Relaxed crystal structures

Rb2NaIrBr6 (P-3m1), relaxed in r2SCAN:
{"group": "P-3m1", "cell": {"a": 7.44, "c": 6.978}, "sites": [["Rb", "2d", "1/3", "2/3", 0.3161], ["Na", "1a", 0, 0, 0], ["Ir", "1b", 0, 0, 0.5], ["Br", "6i", 0.1594, 0.8406, 0.7083]]}

Rb2NaIrBr6 (Fm-3m), no spin, relaxed in r2SCAN:
{"group": "Fm-3m", "cell": {"a": 10.738}, "sites": [["Rb", "8c", 0.25, 0.25, 0.25], ["Na", "4b", 0.5, 0.5, 0.5], ["Ir", "4a", 0, 0, 0], ["Br", "24e", 0.2328, 0, 0]]}

Rb2LiYBr6 (Fm-3m), relaxed in r2SCAN:
{"group": "Fm-3m", "cell": {"a": 10.969}, "sites": [["Rb", "8c", 0.25, 0.25, 0.25], ["Li", "4b", 0.5, 0.5, 0.5], ["Y", "4a", 0, 0, 0], ["Br", "24e", 0.2528, 0, 0]]}

Rb2LiLaBr6 (Fm-3m), relaxed in r2SCAN:
{"group": "Fm-3m", "cell": {"a": 11.228}, "sites": [["Rb", "8c", 0.25, 0.25, 0.25], ["Li", "4b", 0.5, 0.5, 0.5], ["La", "4a", 0, 0, 0], ["Br", "24e", 0.259, 0, 0]]}

Rb2NbBr6Cl (Fd-3m), no spin, relaxed in r2SCAN:
{"group": "Fd-3m", "origin": 2, "cell": {"a": 14.295}, "sites": [["Rb", "16d", 0.5, 0.5, 0.5], ["Cl", "8b", 0.375, 0.375, 0.375], ["Nb", "8a", 0.125, 0.125, 0.125], ["Br", "48f", 0.3022, 0.125, 0.125]]}

Rb2TaBr6Cl (Fd-3m), relaxed in r2SCAN:
{"group": "Fd-3m", "origin": 2, "cell": {"a": 14.326}, "sites": [["Rb", "16d", 0.5, 0.5, 0.5], ["Cl", "8b", 0.375, 0.375, 0.375], ["Ta", "8a", 0.125, 0.125, 0.125], ["Br", "48f", 0.3011, 0.125, 0.125]]}

Rb2TaIBr6 (Fd-3m), relaxed in r2SCAN:
{"group": "Fd-3m", "origin": 2, "cell": {"a": 15.276}, "sites": [["Rb", "16d", 0.5, 0.5, 0.5], ["I", "8b", 0.375, 0.375, 0.375], ["Ta", "8a", 0.125, 0.125, 0.125], ["Br", "48f", 0.2906, 0.125, 0.125]]}

Rb2NbBr6Cl (Fd-3m), relaxed in r2SCAN:
{"group": "Fd-3m", "origin": 2, "cell": {"a": 14.295}, "sites": [["Rb", "16d", 0.5, 0.5, 0.5], ["Cl", "8b", 0.375, 0.375, 0.375], ["Nb", "8a", 0.125, 0.125, 0.125], ["Br", "48f", 0.3022, 0.125, 0.125]]}

Rb2WBr6Cl (I41/amd), relaxed in r2SCAN:
{"group": "I4_1/amd", "origin": 2, "cell": {"a": 9.858, "c": 14.864}, "sites": [["Rb", "8c", 0, 0, 0], ["W", "4b", 0, 0.25, 0.375], ["Br", "8e", 0, 0.25, 0.2099], ["Br", "16g", 0.3191, 0.5691, 0.875], ["Cl", "4a", 0, 0.75, 0.125]]}
